Relaxed structures: R-3m Sb2Te2Se(0001) on Cmc21 Si2N2O(110)

5 cells of Sb2Te2Se(0001) on 3 of Si2N2O(110), with [10-10] along [1-12]; the film is strained by +3.9% and −4.3% in the plane and +0.7% along its normal. The learned potential PET-MAD placed the film on the substrate, for up to three pairs of terminations. DFT then relaxed up to 6 Å on each side of the interface, with the rest of the substrate held and the rest of the film rigid, and the same atoms of each slab alone.

The interface (48 N, 24 O, 30 Sb, 15 Se, 48 Si and 30 Te atoms), relaxed in r2SCAN+rVV10:
195
Lattice="4.8488 5.2174 0 -9.6977 5.2174 0 0 0 60.48" pbc="T T F"
N -4.121 2.259 6.811
N 0.728 2.259 6.811
N -4.121 7.476 6.811
Si -2.618 2.621 7.227
Si 2.231 2.621 7.227
Si -2.618 7.838 7.227
O -6.883 4.103 7.338
O -2.034 4.103 7.338
O 2.815 4.103 7.338
N -1.668 1.462 7.969
N -6.517 6.679 7.969
N -1.668 6.679 7.969
Si 0.028 1.683 8.211
Si -4.821 6.901 8.211
Si 0.028 6.901 8.211
Si -7.272 5.224 8.49
Si -2.423 5.224 8.49
Si 2.426 5.224 8.49
N -8.953 5.407 8.778
N -4.104 5.407 8.778
N 0.745 5.407 8.778
O -4.628 2.77 9.445
O 0.22 2.77 9.445
O -4.628 7.987 9.445
Si -4.852 4.314 9.896
Si -0.003 4.314 9.896
Si -4.852 9.531 9.896
N -6.53 4.71 9.955
N -1.681 4.71 9.955
N 3.168 4.71 9.955
N -4.102 4.506 11.435
N 0.747 4.506 11.435
N -4.102 9.723 11.435
Si -7.277 4.879 11.498
Si -2.429 4.879 11.498
Si 2.42 4.879 11.498
O -2.17 1.174 12.029
O -7.019 6.391 12.029
O -2.17 6.391 12.029
N -6.524 3.775 12.589
N -1.675 3.775 12.589
N 3.174 3.775 12.589
Si -4.85 4.005 12.905
Si -0.001 4.005 12.905
Si -4.85 9.223 12.905
Si -2.425 2.328 13.143
Si -7.274 7.545 13.143
Si -2.425 7.545 13.143
N -4.1 2.558 13.459
N 0.749 2.559 13.459
N -4.1 7.776 13.459
O -9.443 5.16 14.02
O -4.594 5.16 14.02
O 0.255 5.16 14.02
Si -0.001 1.455 14.555
N -1.675 1.841 14.62
Si -4.85 6.672 14.555
Si -0.001 6.672 14.555
N -6.524 7.058 14.62
N -1.675 7.058 14.62
N 0.749 1.605 16.097
N -4.1 6.823 16.097
N 0.749 6.823 16.097
Si -2.425 1.991 16.162
Si -7.274 7.208 16.162
Si -2.425 7.208 16.162
O -2.17 3.503 16.697
O 2.679 3.503 16.697
O -2.17 8.721 16.697
N -6.524 6.105 17.258
N -1.675 6.105 17.258
N 3.174 6.105 17.258
Si -0.001 1.118 17.574
Si -4.85 6.335 17.574
Si -0.001 6.335 17.574
Si -7.274 4.658 17.811
Si -2.425 4.658 17.811
Si 2.423 4.658 17.811
N -8.948 4.888 18.128
N -4.1 4.888 18.128
N 0.749 4.888 18.128
O 0.255 2.272 18.688
O -4.594 7.489 18.688
O 0.255 7.489 18.688
Si -4.857 3.784 19.211
Si -0.003 3.782 19.223
Si -4.855 9.001 19.222
N 3.166 4.14 19.284
N -6.529 4.182 19.294
N -1.675 4.167 19.286
N -4.1 3.938 20.746
N 0.739 3.936 20.775
Si -2.428 4.345 20.823
Si 2.414 4.349 20.821
Si -7.281 4.38 20.833
N -4.112 9.197 20.775
O 2.589 5.92 21.188
O -2.211 5.884 21.302
O -7.042 5.903 21.35
N -1.691 3.253 21.947
N -1.689 8.482 21.928
N -6.525 8.512 21.985
Si -4.86 3.437 22.196
Si -0.011 3.459 22.247
Si -4.839 8.704 22.257
Si -2.441 1.75 22.439
Si -2.405 7.003 22.479
Si -7.231 7.008 22.559
N 0.763 2.02 22.808
N -4.085 7.247 22.785
N 0.717 7.208 22.756
O -4.522 4.576 23.321
O 0.299 4.58 23.416
O -4.447 9.825 23.422
Si -0.161 0.891 23.677
Si -4.912 6.092 23.718
N -1.762 1.12 23.82
Si -0.1 6.108 23.767
N -1.702 6.489 23.93
N -6.483 6.48 23.981
Te -3.172 5.681 25.8
Te -0.062 2.01 26.127
Te -7.048 4.349 26.082
Te -6.136 8.544 26.104
Te 0.826 6.505 26.225
Sb -4.723 3.892 27.724
Sb -3.799 7.795 27.723
Sb -7.576 6.666 27.837
Sb 3.175 5.582 27.903
Sb -0.818 4.779 28.068
Se 1.249 3.915 29.563
Se -1.481 6.846 29.598
Se -4.452 10.115 29.719
Se -2.475 2.844 29.813
Se -5.354 5.82 29.789
Sb -0.206 1.98 31.496
Sb -6.995 4.067 31.496
Sb -3.116 5.111 31.496
Sb 0.764 6.154 31.496
Sb -6.025 8.241 31.496
Te -4.717 3.333 33.233
Te -0.838 4.376 33.233
Te 3.041 5.42 33.233
Te -7.627 6.463 33.233
Te -3.748 7.507 33.233
Te -2.505 2.783 36.395
Te 1.374 3.826 36.395
Te -5.415 5.913 36.395
Te -1.536 6.956 36.395
Te -4.445 10.087 36.395
Sb -0.23 2.049 38.132
Sb -7.019 4.136 38.132
Sb -3.14 5.18 38.132
Sb 0.74 6.223 38.132
Sb -6.049 8.31 38.132
Se -4.741 3.4 39.919
Se -0.862 4.443 39.919
Se 3.017 5.487 39.919
Se -7.651 6.53 39.919
Se -3.772 7.574 39.919
Sb -2.469 2.676 41.708
Sb 1.41 3.719 41.708
Sb -5.378 5.806 41.708
Sb -1.499 6.85 41.708
Sb -4.409 9.98 41.708
Te -0.192 1.941 43.446
Te -6.98 4.028 43.446
Te -3.101 5.072 43.446
Te 0.778 6.115 43.446
Te -6.01 8.202 43.446
Te -4.768 3.478 46.607
Te -0.889 4.522 46.607
Te 2.99 5.565 46.607
Te -7.678 6.609 46.607
Te -3.798 7.652 46.607
Sb -2.493 2.745 48.344
Sb 1.386 3.788 48.344
Sb -5.402 5.875 48.344
Sb -1.523 6.919 48.344
Sb -4.432 10.049 48.344
Se -0.197 1.933 50.141
Se -6.985 4.02 50.141
Se -3.106 5.064 50.141
Se 0.773 6.107 50.141
Se -6.016 8.194 50.141
Sb -4.697 3.249 51.942
Sb -0.818 4.293 51.942
Sb 3.061 5.336 51.942
Sb -7.606 6.38 51.942
Sb -3.727 7.423 51.942
Te -2.415 2.499 53.668
Te 1.464 3.543 53.668
Te -5.324 5.63 53.668
Te -1.445 6.673 53.668
Te -4.355 9.804 53.668

The strained slab of R-3m Sb2Te2Se(0001) alone (30 Sb, 15 Se and 30 Te atoms), relaxed in r2SCAN+rVV10:
75
Lattice="4.8488 5.2174 0 -9.6977 5.2174 0 0 0 40.96" pbc="T T F"
Te -0.285 2.26 6.737
Te -7.075 4.345 6.735
Te -3.196 5.39 6.737
Te 0.684 6.432 6.733
Te -6.103 8.519 6.736
Sb -4.793 3.594 8.462
Sb -0.915 4.639 8.46
Sb 2.966 5.682 8.461
Sb -7.702 6.724 8.461
Sb -3.822 7.769 8.463
Se -2.504 2.82 10.261
Se 1.375 3.864 10.259
Se -5.413 5.954 10.261
Se -1.535 6.996 10.262
Se -4.442 10.127 10.262
Sb -0.211 2.017 12.055
Sb -6.999 4.104 12.055
Sb -3.12 5.147 12.055
Sb 0.759 6.191 12.055
Sb -6.029 8.278 12.055
Te -4.722 3.369 13.793
Te -0.843 4.412 13.793
Te 3.036 5.456 13.793
Te -7.631 6.5 13.793
Te -3.752 7.543 13.793
Te -2.51 2.819 16.954
Te 1.369 3.862 16.954
Te -5.419 5.949 16.954
Te -1.54 6.993 16.954
Te -4.45 10.123 16.954
Sb -0.235 2.086 18.691
Sb -7.023 4.173 18.691
Sb -3.144 5.216 18.691
Sb 0.735 6.26 18.691
Sb -6.053 8.347 18.691
Se -4.746 3.436 20.478
Se -0.867 4.48 20.478
Se 3.012 5.523 20.478
Se -7.655 6.567 20.478
Se -3.776 7.61 20.478
Sb -2.474 2.712 22.267
Sb 1.405 3.756 22.267
Sb -5.383 5.843 22.267
Sb -1.504 6.886 22.267
Sb -4.413 10.017 22.267
Te -0.196 1.978 24.005
Te -6.985 4.065 24.005
Te -3.106 5.108 24.005
Te 0.774 6.152 24.005
Te -6.015 8.239 24.005
Te -4.773 3.514 27.166
Te -0.894 4.558 27.166
Te 2.985 5.602 27.166
Te -7.682 6.645 27.166
Te -3.803 7.688 27.166
Sb -2.498 2.781 28.904
Sb 1.381 3.825 28.904
Sb -5.407 5.912 28.904
Sb -1.528 6.955 28.904
Sb -4.437 10.086 28.904
Se -0.201 1.97 30.7
Se -6.99 4.057 30.7
Se -3.111 5.1 30.7
Se 0.768 6.144 30.7
Se -6.02 8.231 30.7
Sb -4.701 3.286 32.501
Sb -0.822 4.329 32.501
Sb 3.057 5.373 32.501
Sb -7.611 6.416 32.501
Sb -3.732 7.46 32.501
Te -2.42 2.536 34.227
Te 1.459 3.579 34.227
Te -5.329 5.666 34.227
Te -1.45 6.71 34.227
Te -4.359 9.84 34.227
